Relaxed structures from a DFT study of Zn at the (10-12)[1-210] symmetric tilt grain boundary in hcp Ru

They can include metastable forms and reference structures, such as a clean host or a free molecule. Learned potentials proposed many of the starting structures, and made any amorphous part.

A periodic cell (127 Ru and 1 Zn atoms), relaxed in r2SCAN with the first 24 atoms held:
128
Lattice="5.4082 6.3328 0 -5.4082 6.3328 0 0 0 25.3881" pbc="T T T"
Ru 0 1.257 0
Ru -2.704 3.847 0
Ru 0 3.847 0
Ru 2.704 3.847 0
Ru -2.704 7.59 0
Ru 0 7.59 0
Ru 2.704 7.59 0
Ru 0 10.18 0
Ru -4.056 5.699 1.309
Ru -1.352 5.699 1.309
Ru 1.352 5.699 1.309
Ru 4.056 5.699 1.309
Ru -1.352 2.967 1.952
Ru 1.352 2.968 1.952
Ru -1.352 9.3 1.952
Ru 1.352 9.3 1.952
Ru -1.352 2.967 23.436
Ru 1.352 2.968 23.436
Ru -1.352 9.3 23.436
Ru 1.352 9.3 23.436
Ru -4.056 5.699 24.079
Ru -1.352 5.699 24.079
Ru 1.352 5.699 24.079
Ru 4.056 5.699 24.079
Ru 0.001 0.97 2.924
Ru -2.704 7.302 2.924
Ru 0 7.302 2.923
Ru 2.705 7.303 2.923
Ru -2.704 4.72 3.449
Ru 0.001 4.722 3.449
Ru 0 11.055 3.449
Ru 2.705 4.723 3.45
Ru -1.351 2.733 4.532
Ru 1.353 2.731 4.536
Ru -1.353 9.064 4.536
Ru 1.351 9.066 4.532
Ru -4.055 6.475 5.029
Ru -1.351 6.475 5.029
Ru 1.354 6.477 5.027
Ru 4.056 6.477 5.027
Ru -2.703 4.463 6.079
Ru 0.002 4.462 6.081
Ru 2.705 4.454 6.093
Ru 0 10.795 6.082
Ru 0 1.863 6.625
Ru -2.703 8.193 6.634
Ru 0.002 8.196 6.625
Ru 2.706 8.19 6.628
Ru -4.058 6.184 7.67
Ru -1.347 6.184 7.67
Ru 1.352 6.18 7.68
Ru 4.059 6.18 7.68
Ru -1.349 3.591 8.165
Ru 1.352 3.595 8.175
Ru -1.348 9.928 8.175
Ru 1.353 9.924 8.165
Ru 2.706 7.93 9.249
Ru 0.006 1.596 9.262
Ru -2.702 7.94 9.279
Ru -0.002 7.929 9.262
Ru 2.706 5.342 9.796
Ru -2.702 5.363 9.78
Ru -0.001 5.355 9.793
Ru 0.005 11.689 9.793
Ru -1.361 3.365 10.738
Ru 1.364 9.698 10.738
Ru 1.363 3.358 10.754
Ru -1.359 9.69 10.754
Ru -4.063 6.954 11.369
Ru -1.339 6.954 11.37
Ru 1.357 6.969 11.384
Ru 4.058 6.969 11.384
Ru -0.044 2.483 12.695
Ru -2.7 5.07 12.69
Ru 0.019 5.064 12.695
Ru 2.709 5.076 12.691
Zn -2.701 8.736 12.695
Ru 0.05 8.816 12.695
Ru 2.707 8.813 12.694
Ru -0.012 11.398 12.693
Ru -4.064 6.951 14.018
Ru -1.339 6.953 14.019
Ru 1.357 6.967 14.004
Ru 4.057 6.968 14.004
Ru -1.361 3.366 14.649
Ru 1.364 3.36 14.634
Ru -1.358 9.693 14.634
Ru 1.366 9.699 14.65
Ru 2.707 5.343 15.594
Ru -2.702 5.364 15.611
Ru -0.001 5.356 15.596
Ru 0.005 11.689 15.597
Ru 0.007 1.597 16.124
Ru -2.702 7.941 16.108
Ru -0.002 7.93 16.124
Ru 2.706 7.93 16.137
Ru -1.349 3.591 17.223
Ru 1.352 3.595 17.212
Ru -1.349 9.927 17.213
Ru 1.352 9.923 17.223
Ru -4.058 6.186 17.718
Ru -1.347 6.186 17.718
Ru 1.353 6.182 17.708
Ru 4.059 6.182 17.708
Ru 0 1.863 18.764
Ru -2.703 8.194 18.756
Ru 0.003 8.196 18.764
Ru 2.706 8.19 18.762
Ru -2.703 4.464 19.308
Ru 0.002 4.462 19.305
Ru 2.706 4.455 19.294
Ru 0 10.795 19.305
Ru -4.056 6.474 20.359
Ru -1.351 6.474 20.358
Ru 1.354 6.476 20.361
Ru 4.056 6.476 20.361
Ru -1.35 2.733 20.856
Ru 1.354 2.732 20.852
Ru -1.352 9.064 20.852
Ru 1.352 9.066 20.855
Ru -2.704 4.72 21.94
Ru 0.001 4.722 21.941
Ru 2.705 4.722 21.939
Ru 0 11.055 21.941
Ru 0 0.97 22.463
Ru -2.703 7.302 22.462
Ru 0 7.302 22.462
Ru 2.705 7.303 22.463

A periodic cell (127 Ru and 1 Zn atoms), relaxed in r2SCAN with the first 24 atoms held:
128
Lattice="5.4082 6.3328 0 -5.4082 6.3328 0 0 0 25.3881" pbc="T T T"
Ru 0 1.257 0
Ru -2.704 3.847 0
Ru 0 3.847 0
Ru 2.704 3.847 0
Ru -2.704 7.59 0
Ru 0 7.59 0
Ru 2.704 7.59 0
Ru 0 10.18 0
Ru -4.056 5.699 1.309
Ru -1.352 5.699 1.309
Ru 1.352 5.699 1.309
Ru 4.056 5.699 1.309
Ru -1.352 2.967 1.952
Ru 1.352 2.968 1.952
Ru -1.352 9.3 1.952
Ru 1.352 9.3 1.952
Ru -1.352 2.967 23.436
Ru 1.352 2.968 23.436
Ru -1.352 9.3 23.436
Ru 1.352 9.3 23.436
Ru -4.056 5.699 24.079
Ru -1.352 5.699 24.079
Ru 1.352 5.699 24.079
Ru 4.056 5.699 24.079
Ru 0 0.971 2.918
Ru -2.704 7.302 2.923
Ru 0 7.303 2.918
Ru 2.704 7.305 2.916
Ru -2.704 4.724 3.442
Ru 0 4.724 3.442
Ru 2.705 4.723 3.442
Ru 0.001 11.056 3.442
Ru -1.352 2.735 4.526
Ru 1.351 2.732 4.531
Ru -1.351 9.065 4.531
Ru 1.352 9.068 4.526
Ru -4.056 6.478 5.02
Ru -1.352 6.478 5.021
Ru 1.352 6.475 5.019
Ru 4.057 6.475 5.018
Ru -2.703 4.457 6.077
Ru -0.001 4.463 6.07
Ru 2.705 4.462 6.069
Ru 0.003 10.795 6.07
Ru 0 1.859 6.623
Ru -2.703 8.194 6.618
Ru 0.001 8.192 6.623
Ru 2.705 8.195 6.617
Ru -4.054 6.182 7.668
Ru -1.353 6.182 7.668
Ru 1.351 6.187 7.654
Ru 4.059 6.187 7.654
Ru -1.351 3.593 8.159
Ru 1.355 3.593 8.151
Ru -1.352 9.926 8.151
Ru 1.354 9.926 8.158
Ru -2.703 7.927 9.248
Ru 2.705 7.92 9.243
Ru 0.01 1.602 9.255
Ru -0.007 7.935 9.254
Ru 2.705 5.362 9.735
Ru -2.703 5.344 9.78
Ru 0.004 5.354 9.774
Ru -0.003 11.687 9.775
Ru -1.348 3.362 10.743
Ru 1.349 3.351 10.732
Ru -1.347 9.684 10.731
Ru 1.35 9.695 10.742
Ru 1.348 7.005 11.331
Ru 4.064 7.006 11.331
Ru -4.058 6.951 11.387
Ru -1.346 6.952 11.387
Ru 0.006 2.474 12.694
Ru 0.013 5.045 12.692
Ru -2.701 5.065 12.694
Zn 2.706 5.078 12.693
Ru -2.702 8.82 12.694
Ru 0 8.806 12.694
Ru 2.706 8.811 12.694
Ru -0.008 11.377 12.691
Ru -4.06 6.95 14.001
Ru -1.346 6.951 14.001
Ru 1.348 7.003 14.056
Ru 4.064 7.005 14.056
Ru -1.348 3.363 14.644
Ru 1.351 9.696 14.645
Ru 1.35 3.353 14.656
Ru -1.346 9.684 14.657
Ru -2.703 5.345 15.61
Ru 0.005 5.355 15.616
Ru -0.002 11.688 15.616
Ru 2.706 5.363 15.655
Ru 0.01 1.603 16.132
Ru -2.703 7.929 16.138
Ru -0.007 7.936 16.131
Ru 2.705 7.921 16.143
Ru -1.352 3.593 17.229
Ru 1.354 3.593 17.237
Ru -1.352 9.926 17.237
Ru 1.353 9.925 17.23
Ru -4.054 6.185 17.72
Ru -1.353 6.184 17.72
Ru 1.352 6.188 17.734
Ru 4.059 6.189 17.734
Ru 0.001 1.859 18.766
Ru -2.703 8.194 18.77
Ru 0.002 8.192 18.766
Ru 2.705 8.196 18.772
Ru -2.703 4.457 19.31
Ru -0.001 4.463 19.316
Ru 2.705 4.462 19.318
Ru 0.003 10.796 19.317
Ru -4.056 6.477 20.367
Ru -1.351 6.477 20.367
Ru 1.352 6.475 20.369
Ru 4.057 6.474 20.369
Ru -1.351 2.736 20.862
Ru 1.352 2.733 20.857
Ru -1.35 9.066 20.857
Ru 1.354 9.069 20.862
Ru -2.703 4.724 21.946
Ru 0.001 4.724 21.946
Ru 2.705 4.723 21.947
Ru 0.001 11.057 21.947
Ru 0 0.971 22.468
Ru -2.704 7.302 22.464
Ru 0 7.303 22.468
Ru 2.704 7.305 22.471

A periodic cell (127 Ru and 1 Zn atoms), relaxed in r2SCAN with the first 24 atoms held:
128
Lattice="5.4082 6.3328 0 -5.4082 6.3328 0 0 0 25.3881" pbc="T T T"
Ru 0 1.257 0
Ru -2.704 3.847 0
Ru 0 3.847 0
Ru 2.704 3.847 0
Ru -2.704 7.59 0
Ru 0 7.59 0
Ru 2.704 7.59 0
Ru 0 10.18 0
Ru -4.056 5.699 1.309
Ru -1.352 5.699 1.309
Ru 1.352 5.699 1.309
Ru 4.056 5.699 1.309
Ru -1.352 2.967 1.952
Ru 1.352 2.968 1.952
Ru -1.352 9.3 1.952
Ru 1.352 9.3 1.952
Ru -1.352 2.967 23.436
Ru 1.352 2.968 23.436
Ru -1.352 9.3 23.436
Ru 1.352 9.3 23.436
Ru -4.056 5.699 24.079
Ru -1.352 5.699 24.079
Ru 1.352 5.699 24.079
Ru 4.056 5.699 24.079
Ru 0 0.975 2.917
Ru -2.704 7.307 2.923
Ru 0 7.306 2.923
Ru 2.704 7.308 2.917
Ru -2.703 4.729 3.441
Ru 0 4.729 3.441
Ru 2.703 4.727 3.443
Ru 0.002 11.06 3.443
Ru -1.352 2.73 4.536
Ru 1.35 2.737 4.531
Ru -1.352 9.065 4.532
Ru 1.353 9.07 4.531
Ru -4.056 6.474 5.033
Ru -1.351 6.474 5.025
Ru 1.354 6.474 5.033
Ru 4.057 6.479 5.026
Ru -2.706 4.465 6.074
Ru 0.003 4.464 6.074
Ru 2.702 4.467 6.066
Ru 0.004 10.8 6.066
Ru 0 1.867 6.619
Ru -2.7 8.203 6.619
Ru -0.003 8.203 6.618
Ru 2.706 8.2 6.618
Ru -4.04 6.202 7.679
Ru -1.351 6.185 7.671
Ru 1.338 6.202 7.679
Ru 4.058 6.174 7.674
Ru -1.35 9.949 8.136
Ru -1.35 3.592 8.164
Ru 1.361 3.597 8.167
Ru 1.347 9.93 8.167
Ru -2.715 7.917 9.245
Ru 0.014 7.918 9.246
Ru 0.005 1.612 9.253
Ru 2.704 7.944 9.252
Ru 2.7 5.38 9.742
Ru 0.007 11.714 9.741
Ru -2.697 5.35 9.777
Ru -0.004 5.35 9.777
Ru -1.351 3.354 10.739
Ru 1.349 3.362 10.743
Zn -1.35 9.747 10.733
Ru 1.357 9.695 10.744
Ru -4.06 6.939 11.391
Ru -1.349 6.913 11.417
Ru 1.362 6.939 11.392
Ru 4.059 6.921 11.397
Ru -0.01 2.469 12.689
Ru -2.7 5.052 12.707
Ru 0.003 5.052 12.708
Ru -2.699 8.803 12.671
Ru 0.001 8.802 12.671
Ru 2.721 8.802 12.689
Ru 2.696 5.083 12.764
Ru 0.015 11.415 12.766
Ru -4.047 6.977 14.001
Ru -1.35 6.966 14.007
Ru 1.348 6.976 14.001
Ru 4.058 6.97 14.016
Ru -1.35 3.349 14.647
Ru 1.355 3.341 14.64
Ru -1.35 9.668 14.635
Ru 1.354 9.674 14.64
Ru -2.705 5.342 15.613
Ru 0.005 5.342 15.613
Ru 2.706 5.34 15.613
Ru 0.002 11.673 15.613
Ru 0.004 1.593 16.145
Ru -2.702 7.928 16.139
Ru 0.002 7.927 16.139
Ru 2.704 7.925 16.145
Ru -1.351 3.587 17.224
Ru 1.354 3.591 17.223
Ru -1.351 9.923 17.22
Ru 1.353 9.924 17.224
Ru -4.055 6.18 17.719
Ru -1.35 6.179 17.716
Ru 1.353 6.18 17.719
Ru 4.058 6.181 17.717
Ru 0.002 1.859 18.773
Ru -2.701 8.192 18.771
Ru 0.001 8.192 18.771
Ru 2.706 8.191 18.773
Ru -2.703 4.459 19.312
Ru 0.001 4.458 19.311
Ru 2.705 4.457 19.31
Ru 0.001 10.79 19.31
Ru -4.055 6.47 20.362
Ru -1.351 6.47 20.361
Ru 1.353 6.47 20.362
Ru 4.057 6.469 20.362
Ru -1.351 2.73 20.858
Ru 1.354 2.73 20.857
Ru -1.351 9.064 20.857
Ru 1.353 9.063 20.857
Ru -2.703 4.721 21.945
Ru 0.001 4.721 21.945
Ru 2.705 4.723 21.945
Ru 0.001 11.055 21.945
Ru 0.001 0.971 22.466
Ru -2.703 7.303 22.467
Ru 0 7.303 22.466
Ru 2.704 7.304 22.466

A periodic cell (127 Ru and 1 Zn atoms), relaxed in r2SCAN with the first 24 atoms held:
128
Lattice="5.4082 6.3328 0 -5.4082 6.3328 0 0 0 25.3881" pbc="T T T"
Ru 0 1.257 0
Ru -2.704 3.847 0
Ru 0 3.847 0
Ru 2.704 3.847 0
Ru -2.704 7.59 0
Ru 0 7.59 0
Ru 2.704 7.59 0
Ru 0 10.18 0
Ru -4.056 5.699 1.309
Ru -1.352 5.699 1.309
Ru 1.352 5.699 1.309
Ru 4.056 5.699 1.309
Ru -1.352 2.967 1.952
Ru 1.352 2.968 1.952
Ru -1.352 9.3 1.952
Ru 1.352 9.3 1.952
Ru -1.352 2.967 23.436
Ru 1.352 2.968 23.436
Ru -1.352 9.3 23.436
Ru 1.352 9.3 23.436
Ru -4.056 5.699 24.079
Ru -1.352 5.699 24.079
Ru 1.352 5.699 24.079
Ru 4.056 5.699 24.079
Ru 0.001 0.972 2.919
Ru -2.704 7.307 2.915
Ru 0 7.304 2.918
Ru 2.705 7.3 2.93
Ru -0.002 4.726 3.443
Ru 0.003 11.058 3.443
Ru -2.704 4.715 3.455
Ru 2.705 4.724 3.451
Ru -1.35 2.731 4.533
Ru 1.353 2.736 4.529
Ru -1.353 9.069 4.529
Ru 1.35 9.064 4.532
Ru -4.057 6.48 5.022
Ru -1.35 6.48 5.021
Ru 1.349 6.474 5.019
Ru 4.06 6.474 5.019
Ru -2.703 4.464 6.074
Ru -0.002 4.461 6.077
Ru 2.706 4.467 6.079
Ru 0.004 10.794 6.078
Ru 0.013 1.882 6.628
Ru -2.703 8.202 6.623
Ru -0.011 8.214 6.628
Ru 2.706 8.184 6.628
Ru 1.348 6.21 7.641
Ru 4.064 6.209 7.641
Ru -4.049 6.186 7.67
Ru -1.355 6.185 7.669
Ru -1.346 3.6 8.163
Ru 1.343 3.582 8.156
Ru -1.339 9.915 8.156
Ru 1.35 9.932 8.163
Ru 2.707 7.944 9.219
Ru 0 1.591 9.261
Ru -2.702 7.946 9.254
Ru 0.003 7.925 9.26
Ru -2.702 5.352 9.781
Ru -0.023 5.353 9.777
Zn 2.706 5.354 9.77
Ru 0.026 11.685 9.779
Ru -1.356 3.347 10.747
Ru 1.36 9.679 10.746
Ru 1.354 3.371 10.767
Ru -1.351 9.704 10.767
Ru -4.054 6.962 11.392
Ru -1.349 6.963 11.392
Ru 1.337 6.966 11.39
Ru 4.077 6.966 11.389
Ru -0.009 2.464 12.689
Ru -2.701 5.069 12.686
Ru 0.006 5.056 12.695
Ru -2.701 8.808 12.7
Ru 0.015 8.797 12.688
Ru 2.707 8.801 12.695
Ru 0.001 11.39 12.695
Ru 2.708 5.042 12.795
Ru -4.054 6.952 14.013
Ru -1.35 6.952 14.014
Ru 1.349 6.955 14.013
Ru 4.063 6.956 14.014
Ru -1.351 3.348 14.649
Ru 1.355 9.681 14.649
Ru 1.352 3.345 14.65
Ru -1.348 9.677 14.65
Ru -2.702 5.346 15.618
Ru 0.001 5.345 15.62
Ru 2.706 5.339 15.604
Ru 0.003 11.677 15.619
Ru -0.002 1.591 16.141
Ru -2.702 7.924 16.141
Ru 0.005 7.924 16.141
Ru 2.705 7.928 16.142
Ru -1.35 3.586 17.228
Ru 1.353 3.584 17.227
Ru -1.35 9.917 17.227
Ru 1.352 9.919 17.228
Ru -4.055 6.178 17.721
Ru -1.351 6.179 17.721
Ru 1.354 6.176 17.722
Ru 4.057 6.176 17.722
Ru 0.002 1.858 18.774
Ru -2.703 8.191 18.773
Ru 0.001 8.191 18.774
Ru 2.705 8.189 18.772
Ru -2.704 4.458 19.314
Ru 0.001 4.457 19.312
Ru 2.705 4.46 19.313
Ru 0 10.789 19.312
Ru -4.056 6.47 20.364
Ru -1.351 6.47 20.364
Ru 1.353 6.47 20.364
Ru 4.057 6.47 20.365
Ru -1.351 2.729 20.857
Ru 1.353 2.73 20.858
Ru -1.351 9.062 20.859
Ru 1.353 9.062 20.858
Ru -2.704 4.721 21.945
Ru 0 4.721 21.946
Ru 2.705 4.722 21.945
Ru 0 11.054 21.946
Ru 0.001 0.97 22.467
Ru -2.704 7.303 22.467
Ru 0 7.303 22.467
Ru 2.704 7.303 22.468

A periodic cell (127 Ru and 1 Zn atoms), relaxed in r2SCAN with the first 24 atoms held:
128
Lattice="5.4082 6.3328 0 -5.4082 6.3328 0 0 0 25.3881" pbc="T T T"
Ru 0 1.257 0
Ru -2.704 3.847 0
Ru 0 3.847 0
Ru 2.704 3.847 0
Ru -2.704 7.59 0
Ru 0 7.59 0
Ru 2.704 7.59 0
Ru 0 10.18 0
Ru -4.056 5.699 1.309
Ru -1.352 5.699 1.309
Ru 1.352 5.699 1.309
Ru 4.056 5.699 1.309
Ru -1.352 2.967 1.952
Ru 1.352 2.968 1.952
Ru -1.352 9.3 1.952
Ru 1.352 9.3 1.952
Ru -1.352 2.967 23.436
Ru 1.352 2.968 23.436
Ru -1.352 9.3 23.436
Ru 1.352 9.3 23.436
Ru -4.056 5.699 24.079
Ru -1.352 5.699 24.079
Ru 1.352 5.699 24.079
Ru 4.056 5.699 24.079
Ru -0.001 0.975 2.915
Ru -2.704 7.302 2.923
Ru 0.001 7.307 2.915
Ru 2.705 7.299 2.929
Ru -2.704 4.723 3.445
Ru 2.705 4.724 3.447
Ru 0.001 4.721 3.457
Ru 0 11.053 3.457
Ru -1.352 2.734 4.53
Ru 1.353 2.738 4.528
Ru -1.353 9.071 4.528
Ru 1.352 9.067 4.53
Ru -4.055 6.481 5.019
Ru -1.352 6.482 5.019
Ru 1.353 6.481 5.021
Ru 4.056 6.482 5.022
Ru -2.703 4.467 6.078
Ru -0.013 4.48 6.083
Ru 2.705 4.455 6.079
Ru 0.014 10.813 6.083
Ru 0.004 1.869 6.626
Ru -2.702 8.224 6.607
Ru -0.003 8.202 6.626
Ru 2.706 8.197 6.621
Ru -4.064 6.175 7.665
Ru -1.341 6.175 7.665
Ru 1.352 6.194 7.668
Ru 4.058 6.194 7.668
Ru 1.355 3.616 8.138
Ru -1.352 9.948 8.138
Ru -1.354 3.592 8.166
Ru 1.357 9.924 8.165
Ru -0.012 1.6 9.249
Ru 0.016 7.933 9.249
Zn -2.702 7.918 9.278
Ru 2.706 7.933 9.257
Ru -2.703 5.338 9.822
Ru -0.004 5.363 9.77
Ru 2.705 5.355 9.77
Ru 0.008 11.697 9.77
Ru -1.347 3.357 10.746
Ru 1.353 3.382 10.744
Ru -1.351 9.717 10.745
Ru 1.349 9.689 10.746
Ru -4.071 6.918 11.423
Ru -1.331 6.918 11.423
Ru 1.355 6.948 11.388
Ru 4.059 6.948 11.387
Ru 0.006 2.465 12.688
Ru 0.013 5.049 12.684
Ru 2.708 5.047 12.723
Ru -2.7 5.056 12.683
Ru -2.701 8.795 12.673
Ru 0.001 8.798 12.688
Ru 2.707 8.797 12.694
Ru -0.006 11.383 12.686
Ru -4.054 6.946 14.021
Ru -1.349 6.946 14.021
Ru 1.352 6.951 14.011
Ru 4.061 6.951 14.01
Ru -1.348 3.34 14.646
Ru 1.359 3.337 14.642
Ru -1.355 9.669 14.642
Ru 1.353 9.672 14.646
Ru -2.702 5.336 15.621
Ru 0.004 5.337 15.616
Ru 2.706 5.337 15.613
Ru 0 11.669 15.615
Ru 0 1.588 16.138
Ru -2.703 7.917 16.136
Ru 0.003 7.92 16.137
Ru 2.706 7.923 16.14
Ru -1.351 3.581 17.228
Ru 1.354 3.582 17.226
Ru -1.351 9.915 17.227
Ru 1.353 9.914 17.228
Ru -4.055 6.173 17.721
Ru -1.35 6.173 17.721
Ru 1.354 6.174 17.721
Ru 4.058 6.174 17.721
Ru 0.003 1.853 18.771
Ru -2.703 8.185 18.77
Ru 0.001 8.185 18.771
Ru 2.706 8.186 18.771
Ru -2.703 4.455 19.313
Ru 0.001 4.453 19.312
Ru 2.705 4.455 19.311
Ru 0.001 10.786 19.312
Ru -4.055 6.467 20.364
Ru -1.351 6.467 20.364
Ru 1.353 6.467 20.363
Ru 4.057 6.467 20.363
Ru -1.351 2.727 20.857
Ru 1.353 2.727 20.857
Ru -1.351 9.06 20.857
Ru 1.353 9.06 20.858
Ru -2.703 4.719 21.946
Ru 0.001 4.72 21.946
Ru 2.705 4.72 21.946
Ru 0.001 11.053 21.946
Ru 0.001 0.969 22.466
Ru -2.704 7.302 22.468
Ru 0 7.302 22.465
Ru 2.704 7.302 22.467

A periodic cell (127 Ru and 1 Zn atoms), relaxed in r2SCAN with the first 24 atoms held:
128
Lattice="5.4082 6.3328 0 -5.4082 6.3328 0 0 0 25.3881" pbc="T T T"
Ru 0 1.257 0
Ru -2.704 3.847 0
Ru 0 3.847 0
Ru 2.704 3.847 0
Ru -2.704 7.59 0
Ru 0 7.59 0
Ru 2.704 7.59 0
Ru 0 10.18 0
Ru -4.056 5.699 1.309
Ru -1.352 5.699 1.309
Ru 1.352 5.699 1.309
Ru 4.056 5.699 1.309
Ru -1.352 2.967 1.952
Ru 1.352 2.968 1.952
Ru -1.352 9.3 1.952
Ru 1.352 9.3 1.952
Ru -1.352 2.967 23.436
Ru 1.352 2.968 23.436
Ru -1.352 9.3 23.436
Ru 1.352 9.3 23.436
Ru -4.056 5.699 24.079
Ru -1.352 5.699 24.079
Ru 1.352 5.699 24.079
Ru 4.056 5.699 24.079
Ru 0.001 0.977 2.916
Ru -2.705 7.307 2.919
Ru 0.001 7.307 2.918
Ru 2.704 7.309 2.917
Ru -2.703 4.729 3.443
Ru 0 4.73 3.443
Ru 2.706 4.73 3.443
Ru 0 11.062 3.443
Ru -1.352 2.74 4.531
Ru 1.352 2.741 4.531
Ru -1.352 9.071 4.537
Ru 1.352 9.074 4.531
Ru -4.057 6.486 5.022
Ru -1.351 6.485 5.025
Ru 1.354 6.487 5.022
Ru 4.057 6.478 5.028
Ru -2.701 4.475 6.073
Ru -0.001 4.475 6.073
Ru 2.702 4.47 6.075
Ru 0.004 10.802 6.075
Ru 0.002 1.873 6.619
Ru -2.703 8.204 6.621
Ru 0.001 8.204 6.621
Ru 2.705 8.206 6.619
Ru -4.057 6.196 7.665
Ru -1.351 6.193 7.669
Ru 1.355 6.196 7.665
Ru 4.058 6.195 7.668
Ru -1.35 3.6 8.168
Ru 1.344 3.617 8.178
Ru -1.35 9.938 8.169
Ru 1.364 9.95 8.177
Ru -2.699 7.971 9.244
Ru -0.002 7.971 9.245
Ru 0 1.61 9.255
Ru 2.707 7.943 9.256
Ru -2.712 5.353 9.753
Ru 0.011 5.354 9.753
Ru 2.7 5.366 9.759
Ru 0.009 11.699 9.759
Ru -1.35 3.388 10.748
Ru -1.35 9.725 10.735
Ru 1.345 3.364 10.752
Ru 1.36 9.695 10.752
Ru -4.08 6.939 11.389
Zn -1.35 6.904 11.368
Ru 1.381 6.939 11.389
Ru 4.058 6.942 11.401
Ru 0 2.449 12.691
Ru 2.711 5.055 12.696
Ru -2.699 8.776 12.672
Ru 0.001 8.775 12.673
Ru 2.71 8.783 12.691
Ru 0 11.387 12.698
Ru -2.711 5.003 12.772
Ru 0.013 5.003 12.77
Ru -4.049 6.941 14.005
Ru 1.35 6.941 14.005
Ru 4.058 6.948 14.019
Ru -1.35 6.999 14.058
Ru -1.35 3.337 14.641
Ru 1.358 3.352 14.623
Ru -1.35 9.647 14.634
Ru 1.351 9.684 14.623
Ru -2.701 5.333 15.614
Ru 0.001 5.333 15.613
Ru 2.709 5.333 15.613
Ru 0 11.665 15.612
Ru 0.007 1.581 16.138
Ru -2.702 7.919 16.149
Ru 0.001 7.919 16.149
Ru 2.701 7.913 16.138
Ru -1.351 3.574 17.22
Ru 1.353 3.576 17.209
Ru -1.351 9.916 17.223
Ru 1.353 9.909 17.209
Ru -4.058 6.173 17.719
Ru -1.351 6.169 17.721
Ru 1.356 6.174 17.72
Ru 4.057 6.169 17.711
Ru 0.002 1.853 18.77
Ru -2.705 8.185 18.773
Ru 0.003 8.185 18.773
Ru 2.705 8.186 18.77
Ru -2.703 4.453 19.307
Ru 0.001 4.453 19.307
Ru 2.705 4.452 19.311
Ru 0.001 10.785 19.311
Ru -4.055 6.465 20.361
Ru -1.351 6.465 20.362
Ru 1.353 6.465 20.361
Ru 4.057 6.469 20.364
Ru -1.351 2.724 20.854
Ru 1.354 2.726 20.855
Ru -1.351 9.06 20.857
Ru 1.352 9.059 20.855
Ru -2.704 4.719 21.944
Ru 0.001 4.719 21.943
Ru 2.705 4.719 21.944
Ru 0.001 11.052 21.944
Ru 0 0.969 22.466
Ru -2.703 7.301 22.465
Ru 0 7.301 22.465
Ru 2.705 7.302 22.467

A slab (128 Ru and 1 Zn atoms), relaxed in r2SCAN with the first 24 atoms held:
129
Lattice="5.4082 6.3328 0 -5.4082 6.3328 0 0 0 37.48" pbc="T T F"
Ru -1.355 2.979 18.369
Ru 1.349 2.979 18.369
Ru -1.355 9.312 18.369
Ru 1.349 9.312 18.369
Ru -4.059 5.704 19.002
Ru -1.355 5.704 19.002
Ru 1.349 5.704 19.002
Ru 4.053 5.704 19.002
Ru -0.003 1.263 20.306
Ru -2.707 3.853 20.322
Ru -0.003 3.853 20.322
Ru 2.701 3.853 20.322
Ru -2.707 7.596 20.306
Ru -0.003 7.596 20.306
Ru 2.701 7.596 20.306
Ru -0.003 10.186 20.322
Ru -4.059 5.711 21.623
Ru -1.355 5.711 21.623
Ru 1.349 5.712 21.623
Ru 4.053 5.711 21.623
Ru -1.355 2.977 22.276
Ru 1.349 2.977 22.276
Ru -1.355 9.31 22.276
Ru 1.349 9.31 22.276
Zn 1.354 4.124 5.963
Ru -4.056 6.767 6.475
Ru -1.345 6.786 6.484
Ru 1.353 6.777 6.473
Ru 4.051 6.785 6.484
Ru -0.001 2.423 7.426
Ru -2.699 8.756 7.426
Ru 0.008 8.778 7.442
Ru 2.699 8.778 7.442
Ru -2.709 5.086 7.914
Ru -0.035 5.09 7.93
Ru 2.739 5.091 7.93
Ru 0.006 11.418 7.913
Ru -4.056 7.074 8.938
Ru 1.352 7.075 8.939
Ru -1.353 7.071 8.96
Ru 4.057 7.072 8.96
Ru -1.348 3.33 9.513
Ru 1.352 3.333 9.519
Ru -1.355 9.662 9.513
Ru 1.353 9.664 9.514
Ru -2.706 5.331 10.549
Ru 0.002 11.663 10.549
Ru -0.002 5.327 10.558
Ru 2.707 5.327 10.558
Ru 0.002 1.594 11.068
Ru -2.707 7.927 11.068
Ru 0.004 7.924 11.073
Ru 2.7 7.924 11.073
Ru -1.355 3.613 12.138
Ru 1.351 3.614 12.138
Ru -1.351 9.945 12.138
Ru 1.351 9.944 12.139
Ru -4.057 6.194 12.649
Ru -1.354 6.197 12.648
Ru 1.351 6.198 12.649
Ru 4.056 6.197 12.648
Ru -0.001 1.873 13.699
Ru -2.705 8.205 13.699
Ru -0.001 8.206 13.702
Ru 2.703 8.205 13.702
Ru -2.706 4.467 14.236
Ru -0.001 4.467 14.235
Ru 2.702 4.467 14.234
Ru -0.002 10.8 14.236
Ru -4.058 6.482 15.286
Ru -1.354 6.483 15.287
Ru 1.35 6.481 15.288
Ru 4.054 6.483 15.287
Ru -1.353 2.739 15.786
Ru 1.35 2.739 15.786
Ru -1.355 9.071 15.786
Ru 1.35 9.072 15.787
Ru -2.706 4.729 16.862
Ru -0.002 4.73 16.862
Ru 2.703 4.73 16.862
Ru -0.001 11.062 16.862
Ru -0.002 0.98 17.398
Ru -2.707 7.313 17.398
Ru -0.002 7.314 17.399
Ru 2.701 7.314 17.399
Ru -0.003 0.98 23.232
Ru -2.707 7.313 23.232
Ru -0.003 7.313 23.232
Ru 2.701 7.313 23.232
Ru -2.706 4.73 23.766
Ru -0.002 4.73 23.766
Ru 2.702 4.73 23.766
Ru -0.002 11.063 23.766
Ru -1.354 2.742 24.86
Ru 1.35 2.742 24.86
Ru -1.354 9.075 24.86
Ru 1.35 9.075 24.86
Ru -4.058 6.49 25.33
Ru -1.354 6.49 25.33
Ru 1.35 6.49 25.33
Ru 4.054 6.49 25.33
Ru -2.706 4.472 26.396
Ru -0.002 4.472 26.396
Ru 2.702 4.472 26.396
Ru -0.002 10.805 26.396
Ru -0.002 1.861 26.942
Ru -2.706 8.193 26.942
Ru -0.002 8.193 26.942
Ru 2.702 8.193 26.942
Ru -4.057 6.204 27.968
Ru -1.353 6.204 27.968
Ru 1.351 6.204 27.968
Ru 4.055 6.204 27.968
Ru -1.354 3.608 28.525
Ru 1.35 3.608 28.525
Ru -1.354 9.941 28.525
Ru 1.35 9.941 28.525
Ru -0.002 1.622 29.576
Ru -2.706 7.954 29.576
Ru -0.002 7.954 29.576
Ru 2.702 7.954 29.576
Ru -2.705 5.313 30.031
Ru -0.001 5.312 30.031
Ru 2.703 5.313 30.031
Ru -0.001 11.645 30.031
Ru -1.354 3.325 30.985
Ru 1.35 3.325 30.985
Ru -1.354 9.658 30.985
Ru 1.35 9.658 30.985
